Relaxed structures from a DFT study of gaseous NH2I; name: iodoamine

They can include metastable forms and fragments. An ion may have rearranged or come apart. Learned potentials proposed many of the starting structures.

The neutral form of NH2I (2 H, 1 I and 1 N atoms, singlet), relaxed in ωB97X-D3(BJ):
4
pbc="F F F"
N 0.463 -0.059 0.017
H 0.41 0.594 0.793
H 0.227 -0.97 0.4
I -1.1 0.434 -1.211

The cation of NH2I (2 H, 1 I and 1 N atoms, charge +1, doublet), relaxed in ωB97X-D3(BJ):
4
pbc="F F F"
N 0.087 -0.059 0.19
H 0.404 0.637 0.857
H 0.189 -1.04 0.432
I -0.68 0.462 -1.478

The anion of NH2I (2 H, 1 I and 1 N atoms, charge -1, doublet), relaxed in ωB97X-D3(BJ):
4
pbc="F F F"
N 1.018 -0.282 0.667
H 0.626 0.156 -0.181
H 0.15 -0.605 1.112
I -1.793 0.73 -1.597

The neutral form of NHI (1 H, 1 I and 1 N atoms, doublet), relaxed in ωB97X-D3(BJ):
3
pbc="F F F"
N -0.451 0.417 -0.276
H -0.753 0.262 0.694
I 1.204 -0.679 -0.418

The cation of NHI (1 H, 1 I and 1 N atoms, charge +1, triplet), relaxed in ωB97X-D3(BJ):
3
pbc="F F F"
N -0.039 0.336 0.282
H 0.363 1.123 -0.237
I -0.325 -1.459 -0.046

The anion of NHI (1 H, 1 I and 1 N atoms, charge -1, triplet), relaxed in ωB97X-D3(BJ):
3
pbc="F F F"
N -1.342 0.842 0.21
H -0.462 0.291 0.073
I 1.804 -1.132 -0.283
